Relaxed structures: P4/mmm FePd(001) on Pm-3m SrTiO3(100)

2 cells of FePd(001) on 1 of SrTiO3(100), with [1-10] along [010]; the film is strained by +2.2% and +2.2% in the plane and −2.4% along its normal. The learned potential PET-MAD placed the film on the substrate, for up to three pairs of terminations. DFT then relaxed up to 6 Å on each side of the interface, with the rest of the substrate held and the rest of the film rigid, and the same atoms of each slab alone.

The interface (8 Fe, 15 O, 8 Pd, 5 Sr and 5 Ti atoms), relaxed in r2SCAN+rVV10:
41
Lattice="3.902 0 0 0 3.902 0 0 0 46.08" pbc="T T F"
O 1.948 1.948 6.977
Sr 0.004 0.002 7.185
O 3.901 1.949 8.923
Ti 1.952 1.952 8.877
O 1.95 3.9 8.922
Sr 0.002 0.001 10.931
O 1.95 1.949 10.889
O 1.951 0 12.824
O 0 1.951 12.824
Ti 1.951 1.951 12.824
Sr 0 0 14.775
O 1.951 1.951 14.775
O 1.951 0 16.726
O 0 1.951 16.726
Ti 1.951 1.951 16.726
Sr 0 0 18.677
O 1.951 1.951 18.677
O 1.953 0 20.624
O 0.002 1.951 20.624
Ti 1.949 1.951 20.622
Sr 0 0 22.56
O 1.953 1.951 22.562
O 1.954 0 24.506
O 0.002 1.951 24.506
Ti 1.953 1.951 24.503
Fe 1.954 0 26.438
Fe 0.003 1.951 26.438
Pd 0.003 0 28.232
Pd 1.954 1.951 28.228
Fe 1.954 0 30.044
Fe 0.003 1.952 30.044
Pd 0.003 0 31.862
Pd 1.954 1.951 31.862
Fe 1.954 0 33.678
Fe 0.003 1.951 33.678
Pd 0.003 0 35.494
Pd 1.954 1.951 35.494
Fe 1.954 0 37.309
Fe 0.003 1.951 37.309
Pd 0.003 0 39.125
Pd 1.954 1.951 39.125

The strained slab of P4/mmm FePd(001) alone (8 Fe and 8 Pd atoms), relaxed in r2SCAN+rVV10:
16
Lattice="3.902 0 0 0 3.902 0 0 0 25.92" pbc="T T F"
Fe 1.955 0 6.608
Fe 0.004 1.951 6.608
Pd 0.004 0.001 8.399
Pd 1.955 1.952 8.399
Fe 1.955 0.001 10.232
Fe 0.004 1.952 10.232
Pd 0.004 0.001 12.052
Pd 1.955 1.952 12.052
Fe 1.955 0.001 13.868
Fe 0.004 1.952 13.868
Pd 0.004 0.001 15.684
Pd 1.955 1.952 15.684
Fe 1.955 0.001 17.5
Fe 0.004 1.952 17.5
Pd 0.004 0.001 19.315
Pd 1.955 1.952 19.315
